Relaxed structures from a DFT study of H at the coincidence interface of Mo(110) with Si-terminated 3C-SiC(111)

They can include metastable forms and reference structures, such as a clean host or a free molecule. Learned potentials proposed many of the starting structures, and made any amorphous part.

A slab (C40HMo70Si40, net moment 2 μB), relaxed in r2SCAN with the first 32 atoms held:
151
Lattice="-2.7286 7.7175 0 -10.9142 0 0 0 0 34.14" pbc="T T F"
Si -5.492 0.038 13.994
Si -0.035 0.038 13.994
Si -10.912 3.148 14.042
Si -5.455 3.148 14.042
Si -8.202 4.701 14.045
Si -2.745 4.701 14.045
Si -10.917 6.227 13.978
Si -5.46 6.227 13.978
Si -8.182 1.572 14.055
Si -2.725 1.572 14.055
C -7.278 0.025 14.513
C -1.821 0.025 14.513
C -10.006 4.699 14.537
C -4.549 4.699 14.537
C -12.711 6.24 14.628
C -7.254 6.24 14.628
C -7.26 3.145 14.731
C -1.803 3.145 14.731
C -10.028 1.592 14.758
C -4.571 1.592 14.758
Mo -12.339 5.031 16.548
Mo -6.882 5.031 16.548
Mo -11.343 2.441 16.65
Mo -8.581 2.448 16.601
Mo -5.886 2.441 16.65
Mo -3.124 2.448 16.601
Mo -13.046 7.61 16.584
Mo -10.358 7.602 16.65
Mo -7.589 7.61 16.584
Mo -4.901 7.602 16.65
Mo -9.587 5.02 16.657
Mo -4.13 5.02 16.657
Si -5.511 0.049 6.502
Si -0.054 0.049 6.502
Si -8.242 1.587 6.505
Si -2.785 1.587 6.505
Si -10.969 3.136 6.501
Si -5.512 3.136 6.501
Si -8.239 4.677 6.5
Si -2.782 4.677 6.5
Si -10.966 6.224 6.502
Si -5.509 6.224 6.502
C -7.318 0.047 7.099
C -1.861 0.047 7.099
C -10.051 1.594 7.099
C -4.594 1.594 7.099
C -7.324 3.131 7.096
C -1.867 3.131 7.096
C -10.049 4.68 7.095
C -4.592 4.68 7.095
C -12.776 6.221 7.094
C -7.318 6.221 7.094
Si -7.311 0.047 8.999
Si -1.854 0.047 8.998
Si -10.044 1.594 9.001
Si -4.587 1.594 9.001
Si -7.317 3.132 8.998
Si -1.86 3.132 8.998
Si -10.041 4.679 8.997
Si -4.584 4.679 8.997
Si -12.766 6.221 8.996
Si -7.309 6.221 8.996
C -9.122 0.054 9.605
C -3.665 0.054 9.605
C -6.401 1.59 9.619
C -0.944 1.59 9.62
C -9.128 3.138 9.62
C -3.671 3.137 9.62
C -11.852 4.671 9.606
C -6.395 4.671 9.606
C -9.117 6.221 9.611
C -3.66 6.221 9.612
Si -9.112 0.05 11.498
Si -3.655 0.05 11.498
Si -6.395 1.593 11.516
Si -0.937 1.593 11.516
Si -9.121 3.14 11.52
Si -3.664 3.14 11.52
Si -11.844 4.675 11.501
Si -6.387 4.675 11.5
Si -9.115 6.217 11.507
Si -3.658 6.217 11.507
C -10.913 0.053 12.111
C -5.456 0.053 12.111
C -8.213 1.605 12.144
C -2.756 1.604 12.143
C -10.937 3.124 12.139
C -5.48 3.124 12.139
C -8.185 4.675 12.132
C -2.728 4.674 12.132
C -10.934 6.219 12.082
C -5.477 6.219 12.082
Mo -9.496 1.16 18.834
Mo -6.761 1.178 18.796
Mo -4.042 1.159 18.834
Mo -1.302 1.176 18.793
Mo -10.441 3.724 18.785
Mo -7.706 3.746 18.821
Mo -4.987 3.726 18.782
Mo -2.25 3.745 18.821
Mo -11.347 6.297 18.825
Mo -8.592 6.312 18.837
Mo -5.892 6.299 18.827
Mo -3.132 6.313 18.838
Mo -8.604 2.449 21.036
Mo -5.872 2.45 21.038
Mo -11.335 2.452 21.039
Mo -3.147 2.451 21.015
Mo -12.229 5.018 21.041
Mo -6.782 5.021 21.03
Mo -13.149 7.593 21.026
Mo -7.702 7.601 21.044
Mo -9.512 5.036 21.053
Mo -4.052 5.026 21.053
Mo -10.422 7.586 21.061
Mo -4.969 7.591 21.06
Mo -1.325 1.163 23.248
Mo -6.786 1.144 23.28
Mo -9.515 1.162 23.274
Mo -4.066 1.155 23.278
Mo -7.694 3.734 23.272
Mo -4.97 3.732 23.252
Mo -2.232 3.739 23.282
Mo -10.421 3.75 23.277
Mo -11.335 6.316 23.286
Mo -8.604 6.296 23.284
Mo -5.882 6.311 23.256
Mo -3.141 6.305 23.258
Mo -8.608 2.448 25.47
Mo -5.887 2.441 25.507
Mo -11.316 2.454 25.492
Mo -3.13 2.457 25.487
Mo -12.243 5.033 25.537
Mo -9.525 5.024 25.52
Mo -6.798 5.026 25.501
Mo -4.065 5.028 25.48
Mo -13.138 7.588 25.509
Mo -10.407 7.592 25.525
Mo -7.685 7.584 25.547
Mo -4.959 7.596 25.486
Mo -4.025 1.133 27.62
Mo -1.324 1.124 27.634
Mo -9.576 1.23 27.597
Mo -6.782 1.294 27.607
Mo -10.391 3.596 27.568
Mo -7.614 3.685 27.608
Mo -2.297 3.677 27.559
Mo -5.013 3.779 27.622
Mo -3.261 6.323 27.629
Mo -5.753 6.258 27.654
H -5.409 0.728 28.819

A slab (C40HMo70Si40, net moment 2 μB), relaxed in r2SCAN with the first 32 atoms held:
151
Lattice="-2.7286 7.7175 0 -10.9142 0 0 0 0 34.14" pbc="T T F"
Si -5.492 0.038 13.994
Si -0.035 0.038 13.994
Si -10.912 3.148 14.042
Si -5.455 3.148 14.042
Si -8.202 4.701 14.045
Si -2.745 4.701 14.045
Si -10.917 6.227 13.978
Si -5.46 6.227 13.978
Si -8.182 1.572 14.055
Si -2.725 1.572 14.055
C -7.278 0.025 14.513
C -1.821 0.025 14.513
C -10.006 4.699 14.537
C -4.549 4.699 14.537
C -12.711 6.24 14.628
C -7.254 6.24 14.628
C -7.26 3.145 14.731
C -1.803 3.145 14.731
C -10.028 1.592 14.758
C -4.571 1.592 14.758
Mo -12.339 5.031 16.548
Mo -6.882 5.031 16.548
Mo -11.343 2.441 16.65
Mo -8.581 2.448 16.601
Mo -5.886 2.441 16.65
Mo -3.124 2.448 16.601
Mo -13.046 7.61 16.584
Mo -10.358 7.602 16.65
Mo -7.589 7.61 16.584
Mo -4.901 7.602 16.65
Mo -9.587 5.02 16.657
Mo -4.13 5.02 16.657
Si -5.511 0.049 6.502
Si -0.054 0.049 6.502
Si -8.242 1.587 6.505
Si -2.785 1.587 6.505
Si -10.969 3.136 6.501
Si -5.512 3.136 6.501
Si -8.239 4.677 6.5
Si -2.781 4.677 6.5
Si -10.966 6.224 6.502
Si -5.509 6.224 6.502
C -7.318 0.047 7.099
C -1.861 0.047 7.099
C -10.051 1.594 7.099
C -4.594 1.594 7.099
C -7.324 3.131 7.096
C -1.867 3.131 7.096
C -10.049 4.68 7.095
C -4.592 4.68 7.095
C -12.776 6.221 7.095
C -7.318 6.221 7.095
Si -7.311 0.047 8.999
Si -1.854 0.047 8.999
Si -10.044 1.594 9.001
Si -4.587 1.594 9.001
Si -7.317 3.132 8.998
Si -1.86 3.132 8.998
Si -10.041 4.679 8.997
Si -4.584 4.679 8.997
Si -12.766 6.221 8.997
Si -7.309 6.221 8.996
C -9.122 0.054 9.606
C -3.665 0.054 9.605
C -6.401 1.59 9.62
C -0.944 1.59 9.62
C -9.128 3.137 9.62
C -3.671 3.137 9.62
C -11.852 4.671 9.606
C -6.395 4.671 9.606
C -9.117 6.221 9.612
C -3.66 6.221 9.612
Si -3.655 0.05 11.498
Si -9.112 0.05 11.498
Si -6.394 1.593 11.516
Si -0.937 1.593 11.516
Si -9.121 3.14 11.52
Si -3.664 3.14 11.52
Si -11.844 4.675 11.501
Si -6.387 4.675 11.501
Si -9.115 6.217 11.507
Si -3.658 6.217 11.507
C -10.913 0.052 12.111
C -5.456 0.053 12.111
C -8.213 1.605 12.144
C -2.756 1.604 12.143
C -10.937 3.124 12.139
C -5.48 3.124 12.139
C -8.185 4.675 12.132
C -2.728 4.674 12.132
C -10.934 6.219 12.082
C -5.477 6.219 12.082
Mo -9.496 1.161 18.833
Mo -6.761 1.179 18.796
Mo -4.041 1.16 18.835
Mo -1.302 1.178 18.792
Mo -10.441 3.725 18.787
Mo -7.705 3.746 18.822
Mo -4.986 3.727 18.783
Mo -2.249 3.746 18.821
Mo -11.346 6.299 18.823
Mo -8.591 6.313 18.837
Mo -5.892 6.3 18.827
Mo -3.132 6.313 18.839
Mo -11.334 2.453 21.037
Mo -8.603 2.451 21.037
Mo -5.87 2.451 21.039
Mo -3.148 2.451 21.016
Mo -12.229 5.017 21.044
Mo -6.782 5.022 21.031
Mo -13.149 7.595 21.025
Mo -7.702 7.601 21.043
Mo -9.512 5.037 21.052
Mo -4.053 5.028 21.052
Mo -10.421 7.586 21.061
Mo -4.968 7.593 21.06
Mo -1.326 1.167 23.25
Mo -6.784 1.148 23.282
Mo -9.513 1.164 23.274
Mo -4.067 1.157 23.281
Mo -7.695 3.737 23.272
Mo -4.963 3.733 23.257
Mo -2.229 3.745 23.276
Mo -10.421 3.753 23.276
Mo -11.331 6.32 23.283
Mo -8.603 6.3 23.288
Mo -5.882 6.314 23.256
Mo -3.139 6.306 23.253
Mo -5.891 2.449 25.507
Mo -3.142 2.449 25.512
Mo -11.315 2.455 25.492
Mo -8.61 2.453 25.464
Mo -12.248 5.032 25.537
Mo -9.525 5.031 25.52
Mo -6.794 5.033 25.502
Mo -4.067 5.03 25.481
Mo -13.136 7.588 25.503
Mo -10.418 7.592 25.529
Mo -4.953 7.589 25.473
Mo -7.686 7.586 25.557
Mo -1.301 1.126 27.625
Mo -9.572 1.226 27.604
Mo -3.964 1.167 27.59
Mo -6.841 1.333 27.596
Mo -10.399 3.609 27.565
Mo -7.639 3.71 27.601
Mo -2.288 3.71 27.563
Mo -3.262 6.324 27.63
Mo -5.025 3.777 27.66
Mo -5.762 6.272 27.652
H -5.287 1.972 28.727

A slab (C40HMo70Si40, net moment 8.8 μB), relaxed in r2SCAN with the first 32 atoms held:
151
Lattice="-2.7286 7.7175 0 -10.9142 0 0 0 0 34.14" pbc="T T F"
Si -5.492 0.038 13.994
Si -0.035 0.038 13.994
Si -10.912 3.148 14.042
Si -5.455 3.148 14.042
Si -8.202 4.701 14.045
Si -2.745 4.701 14.045
Si -10.917 6.227 13.978
Si -5.46 6.227 13.978
Si -8.182 1.572 14.055
Si -2.725 1.572 14.055
C -7.278 0.025 14.513
C -1.821 0.025 14.513
C -10.006 4.699 14.537
C -4.549 4.699 14.537
C -12.711 6.24 14.628
C -7.254 6.24 14.628
C -7.26 3.145 14.731
C -1.803 3.145 14.731
C -10.028 1.592 14.758
C -4.571 1.592 14.758
Mo -12.339 5.031 16.548
Mo -6.882 5.031 16.548
Mo -11.343 2.441 16.65
Mo -8.581 2.448 16.601
Mo -5.886 2.441 16.65
Mo -3.124 2.448 16.601
Mo -13.046 7.61 16.584
Mo -10.358 7.602 16.65
Mo -7.589 7.61 16.584
Mo -4.901 7.602 16.65
Mo -9.587 5.02 16.657
Mo -4.13 5.02 16.657
H -0.059 0.051 4.984
Si -5.509 0.048 6.498
Si -0.052 0.048 6.471
Si -8.243 1.591 6.502
Si -2.783 1.589 6.502
Si -10.968 3.133 6.503
Si -5.512 3.135 6.499
Si -8.238 4.678 6.499
Si -2.78 4.679 6.502
Si -10.967 6.221 6.5
Si -5.507 6.223 6.499
C -7.319 0.047 7.097
C -1.853 0.048 7.094
C -10.056 1.585 7.098
C -4.595 1.592 7.099
C -7.324 3.133 7.098
C -1.866 3.134 7.098
C -10.049 4.677 7.096
C -4.592 4.677 7.097
C -12.78 6.23 7.093
C -7.319 6.222 7.095
Si -7.312 0.047 8.999
Si -1.855 0.047 8.993
Si -10.045 1.593 8.997
Si -4.588 1.594 9.002
Si -7.318 3.133 9
Si -1.86 3.133 9.001
Si -10.041 4.678 8.999
Si -4.584 4.678 8.999
Si -12.767 6.222 8.992
Si -7.309 6.222 8.997
C -9.122 0.054 9.605
C -3.663 0.053 9.603
C -6.401 1.59 9.618
C -0.944 1.59 9.618
C -9.129 3.135 9.618
C -3.671 3.137 9.62
C -11.853 4.674 9.604
C -6.396 4.672 9.606
C -9.118 6.221 9.61
C -3.661 6.221 9.61
Si -3.654 0.05 11.496
Si -9.112 0.05 11.497
Si -6.395 1.593 11.516
Si -0.937 1.593 11.515
Si -9.121 3.139 11.519
Si -3.663 3.14 11.52
Si -11.844 4.675 11.5
Si -6.387 4.675 11.501
Si -9.115 6.217 11.507
Si -3.658 6.217 11.506
C -10.913 0.053 12.11
C -5.456 0.052 12.11
C -8.213 1.605 12.143
C -2.756 1.604 12.143
C -10.937 3.124 12.138
C -5.48 3.124 12.138
C -8.185 4.674 12.13
C -2.728 4.675 12.13
C -10.934 6.219 12.081
C -5.477 6.219 12.081
Mo -9.501 1.159 18.833
Mo -6.765 1.177 18.795
Mo -4.045 1.158 18.834
Mo -1.306 1.176 18.792
Mo -10.446 3.723 18.786
Mo -7.711 3.744 18.821
Mo -4.99 3.725 18.783
Mo -2.253 3.744 18.822
Mo -11.351 6.297 18.824
Mo -8.596 6.311 18.837
Mo -5.897 6.298 18.827
Mo -3.136 6.311 18.839
Mo -11.342 2.448 21.038
Mo -8.612 2.448 21.036
Mo -5.88 2.448 21.038
Mo -3.155 2.448 21.014
Mo -12.237 5.013 21.046
Mo -6.79 5.02 21.03
Mo -13.157 7.591 21.026
Mo -7.71 7.598 21.042
Mo -9.52 5.033 21.053
Mo -4.061 5.025 21.052
Mo -10.431 7.582 21.06
Mo -4.975 7.59 21.059
Mo -6.797 1.145 23.275
Mo -9.525 1.161 23.275
Mo -4.076 1.152 23.276
Mo -1.338 1.163 23.25
Mo -10.43 3.748 23.28
Mo -7.704 3.732 23.274
Mo -4.974 3.729 23.255
Mo -2.239 3.742 23.275
Mo -11.342 6.315 23.286
Mo -8.615 6.295 23.287
Mo -5.893 6.308 23.254
Mo -3.149 6.302 23.256
Mo -8.615 2.446 25.471
Mo -5.905 2.44 25.495
Mo -3.159 2.445 25.511
Mo -11.329 2.452 25.495
Mo -12.259 5.03 25.542
Mo -9.537 5.024 25.523
Mo -6.81 5.024 25.505
Mo -4.077 5.022 25.479
Mo -13.152 7.585 25.504
Mo -10.426 7.586 25.523
Mo -7.704 7.579 25.54
Mo -4.97 7.586 25.48
Mo -1.308 1.116 27.631
Mo -9.617 1.222 27.611
Mo -4.017 1.178 27.568
Mo -6.831 1.291 27.571
Mo -10.406 3.599 27.569
Mo -7.619 3.667 27.612
Mo -2.308 3.711 27.569
Mo -5.016 3.774 27.63
Mo -5.78 6.284 27.634
Mo -3.272 6.325 27.635

A slab (C40HMo70Si40, net moment 9.8 μB), relaxed in r2SCAN with the first 32 atoms held:
151
Lattice="-2.7286 7.7175 0 -10.9142 0 0 0 0 34.14" pbc="T T F"
Si -5.492 0.038 13.994
Si -0.035 0.038 13.994
Si -10.912 3.148 14.042
Si -5.455 3.148 14.042
Si -8.202 4.701 14.045
Si -2.745 4.701 14.045
Si -10.917 6.227 13.978
Si -5.46 6.227 13.978
Si -8.182 1.572 14.055
Si -2.725 1.572 14.055
C -7.278 0.025 14.513
C -1.821 0.025 14.513
C -10.006 4.699 14.537
C -4.549 4.699 14.537
C -12.711 6.24 14.628
C -7.254 6.24 14.628
C -7.26 3.145 14.731
C -1.803 3.145 14.731
C -10.028 1.592 14.758
C -4.571 1.592 14.758
Mo -12.339 5.031 16.548
Mo -6.882 5.031 16.548
Mo -11.343 2.441 16.65
Mo -8.581 2.448 16.601
Mo -5.886 2.441 16.65
Mo -3.124 2.448 16.601
Mo -13.046 7.61 16.584
Mo -10.358 7.602 16.65
Mo -7.589 7.61 16.584
Mo -4.901 7.602 16.65
Mo -9.587 5.02 16.657
Mo -4.13 5.02 16.657
Si -5.509 0.048 6.498
Si -0.052 0.048 6.498
Si -8.241 1.59 6.498
Si -2.784 1.59 6.498
Si -10.969 3.135 6.498
Si -5.512 3.135 6.498
Si -8.238 4.678 6.498
Si -2.781 4.678 6.498
Si -10.965 6.221 6.496
Si -5.508 6.221 6.496
C -7.32 0.047 7.096
C -1.863 0.047 7.096
C -10.052 1.593 7.099
C -4.595 1.593 7.099
C -7.323 3.133 7.098
C -1.866 3.133 7.098
C -10.049 4.678 7.096
C -4.592 4.678 7.096
C -12.776 6.222 7.095
C -7.319 6.222 7.095
Si -7.312 0.047 8.998
Si -1.855 0.047 8.998
Si -10.045 1.594 9.001
Si -4.588 1.594 9.001
Si -7.317 3.133 9
Si -1.86 3.133 9
Si -10.041 4.678 8.998
Si -4.584 4.678 8.998
Si -12.767 6.221 8.997
Si -7.309 6.221 8.997
C -9.122 0.054 9.605
C -3.665 0.053 9.605
C -6.401 1.59 9.618
C -0.944 1.59 9.618
C -9.128 3.137 9.62
C -3.671 3.137 9.62
C -11.852 4.672 9.606
C -6.395 4.672 9.606
C -9.118 6.221 9.61
C -3.661 6.221 9.61
Si -3.654 0.05 11.498
Si -9.111 0.05 11.498
Si -6.395 1.593 11.516
Si -0.938 1.593 11.516
Si -9.121 3.14 11.52
Si -3.664 3.14 11.52
Si -11.844 4.675 11.501
Si -6.387 4.675 11.501
Si -9.115 6.217 11.507
Si -3.658 6.217 11.507
C -10.913 0.052 12.11
C -5.456 0.052 12.11
C -8.213 1.604 12.143
C -2.756 1.604 12.143
C -10.937 3.124 12.138
C -5.48 3.124 12.138
C -8.185 4.675 12.131
C -2.728 4.674 12.13
C -10.933 6.219 12.081
C -5.477 6.219 12.081
Mo -9.497 1.158 18.833
Mo -6.76 1.177 18.796
Mo -4.041 1.158 18.834
Mo -1.302 1.175 18.792
Mo -10.441 3.723 18.787
Mo -7.706 3.744 18.821
Mo -4.986 3.725 18.783
Mo -2.248 3.744 18.822
Mo -11.346 6.297 18.824
Mo -8.592 6.311 18.837
Mo -5.892 6.297 18.828
Mo -3.132 6.311 18.839
Mo -11.334 2.447 21.039
Mo -8.603 2.446 21.036
Mo -5.871 2.447 21.039
Mo -3.146 2.446 21.015
Mo -12.228 5.012 21.045
Mo -6.782 5.02 21.03
Mo -13.149 7.59 21.027
Mo -7.701 7.597 21.043
Mo -9.512 5.032 21.053
Mo -4.052 5.024 21.054
Mo -10.422 7.581 21.06
Mo -4.968 7.589 21.06
Mo -6.786 1.144 23.275
Mo -9.513 1.159 23.276
Mo -4.064 1.151 23.28
Mo -1.327 1.161 23.254
Mo -10.418 3.745 23.277
Mo -7.694 3.731 23.273
Mo -4.965 3.728 23.254
Mo -2.227 3.737 23.276
Mo -11.332 6.313 23.282
Mo -8.603 6.295 23.289
Mo -5.883 6.306 23.259
Mo -3.138 6.299 23.256
Mo -11.31 2.449 25.498
Mo -8.602 2.446 25.471
Mo -5.892 2.441 25.495
Mo -3.149 2.445 25.51
Mo -12.24 5.027 25.536
Mo -9.524 5.021 25.525
Mo -6.796 5.021 25.507
Mo -4.061 5.013 25.473
Mo -13.135 7.579 25.502
Mo -10.411 7.59 25.529
Mo -7.695 7.579 25.544
Mo -4.955 7.585 25.49
Mo -9.616 1.208 27.628
Mo -4.036 1.193 27.586
Mo -6.816 1.292 27.573
Mo -10.392 3.583 27.574
Mo -7.61 3.673 27.607
Mo -2.291 3.706 27.566
Mo -4.99 3.762 27.64
Mo -5.745 6.279 27.643
Mo -3.222 6.288 27.62
Mo -1.275 1.098 27.659
H -2.821 0.245 28.744

A slab (C40HMo70Si40, net moment 9.8 μB), relaxed in r2SCAN with the first 32 atoms held:
151
Lattice="-2.7286 7.7175 0 -10.9142 0 0 0 0 34.14" pbc="T T F"
Si -5.492 0.038 13.994
Si -0.035 0.038 13.994
Si -10.912 3.148 14.042
Si -5.455 3.148 14.042
Si -8.202 4.701 14.045
Si -2.745 4.701 14.045
Si -10.917 6.227 13.978
Si -5.46 6.227 13.978
Si -8.182 1.572 14.055
Si -2.725 1.572 14.055
C -7.278 0.025 14.513
C -1.821 0.025 14.513
C -10.006 4.699 14.537
C -4.549 4.699 14.537
C -12.711 6.24 14.628
C -7.254 6.24 14.628
C -7.26 3.145 14.731
C -1.803 3.145 14.731
C -10.028 1.592 14.758
C -4.571 1.592 14.758
Mo -12.339 5.031 16.548
Mo -6.882 5.031 16.548
Mo -11.343 2.441 16.65
Mo -8.581 2.448 16.601
Mo -5.886 2.441 16.65
Mo -3.124 2.448 16.601
Mo -13.046 7.61 16.584
Mo -10.358 7.602 16.65
Mo -7.589 7.61 16.584
Mo -4.901 7.602 16.65
Mo -9.587 5.02 16.657
Mo -4.13 5.02 16.657
Si -5.509 0.049 6.498
Si -0.052 0.049 6.498
Si -8.241 1.59 6.499
Si -2.784 1.59 6.499
Si -10.969 3.135 6.499
Si -5.512 3.135 6.499
Si -8.239 4.678 6.498
Si -2.781 4.678 6.498
Si -10.966 6.222 6.497
Si -5.508 6.222 6.497
C -7.32 0.047 7.096
C -1.863 0.047 7.096
C -10.052 1.593 7.099
C -4.595 1.593 7.099
C -7.324 3.133 7.098
C -1.866 3.133 7.098
C -10.049 4.678 7.096
C -4.592 4.678 7.096
C -12.776 6.222 7.095
C -7.319 6.222 7.095
Si -7.312 0.047 8.998
Si -1.855 0.047 8.998
Si -10.045 1.594 9.001
Si -4.588 1.594 9.001
Si -7.317 3.133 8.999
Si -1.86 3.133 8.999
Si -10.041 4.678 8.998
Si -4.584 4.678 8.998
Si -12.767 6.221 8.997
Si -7.31 6.221 8.997
C -9.122 0.054 9.605
C -3.665 0.054 9.605
C -6.401 1.59 9.618
C -0.944 1.59 9.618
C -9.128 3.137 9.62
C -3.671 3.137 9.62
C -11.853 4.672 9.606
C -6.396 4.672 9.606
C -9.118 6.221 9.61
C -3.661 6.221 9.61
Si -9.112 0.05 11.498
Si -3.654 0.05 11.498
Si -6.395 1.593 11.516
Si -0.938 1.593 11.516
Si -9.121 3.14 11.52
Si -3.664 3.14 11.52
Si -11.844 4.675 11.501
Si -6.387 4.675 11.501
Si -9.115 6.217 11.507
Si -3.658 6.217 11.507
C -10.914 0.053 12.11
C -5.456 0.053 12.11
C -8.213 1.604 12.143
C -2.756 1.604 12.143
C -10.937 3.124 12.138
C -5.48 3.124 12.138
C -8.185 4.675 12.131
C -2.728 4.674 12.131
C -10.934 6.219 12.081
C -5.477 6.219 12.081
Mo -9.497 1.159 18.834
Mo -6.762 1.177 18.796
Mo -4.043 1.158 18.834
Mo -1.303 1.176 18.793
Mo -10.442 3.723 18.785
Mo -7.707 3.745 18.821
Mo -4.988 3.725 18.782
Mo -2.251 3.744 18.821
Mo -11.348 6.297 18.825
Mo -8.593 6.311 18.837
Mo -5.893 6.298 18.827
Mo -3.133 6.313 18.838
Mo -8.606 2.447 21.036
Mo -5.873 2.448 21.038
Mo -3.149 2.449 21.015
Mo -11.337 2.45 21.039
Mo -12.231 5.017 21.041
Mo -6.784 5.019 21.03
Mo -13.151 7.592 21.026
Mo -7.704 7.599 21.044
Mo -9.514 5.034 21.053
Mo -4.054 5.024 21.053
Mo -10.423 7.585 21.061
Mo -4.971 7.589 21.06
Mo -1.327 1.161 23.248
Mo -6.788 1.142 23.28
Mo -9.518 1.159 23.274
Mo -4.069 1.153 23.278
Mo -10.424 3.748 23.277
Mo -7.696 3.732 23.271
Mo -4.972 3.729 23.252
Mo -2.234 3.737 23.282
Mo -11.337 6.314 23.286
Mo -8.606 6.294 23.284
Mo -5.884 6.309 23.256
Mo -3.143 6.303 23.258
Mo -8.611 2.445 25.469
Mo -5.89 2.438 25.507
Mo -11.319 2.452 25.492
Mo -3.132 2.454 25.487
Mo -12.247 5.03 25.537
Mo -9.528 5.021 25.52
Mo -6.801 5.023 25.501
Mo -4.068 5.025 25.48
Mo -13.141 7.585 25.509
Mo -10.41 7.59 25.526
Mo -7.688 7.581 25.546
Mo -4.962 7.593 25.486
Mo -4.028 1.129 27.62
Mo -1.327 1.121 27.634
Mo -9.578 1.227 27.597
Mo -6.786 1.292 27.607
Mo -10.395 3.593 27.568
Mo -7.618 3.682 27.608
Mo -2.301 3.674 27.56
Mo -5.016 3.776 27.622
Mo -3.264 6.32 27.629
Mo -5.757 6.255 27.654
H -5.412 0.724 28.818
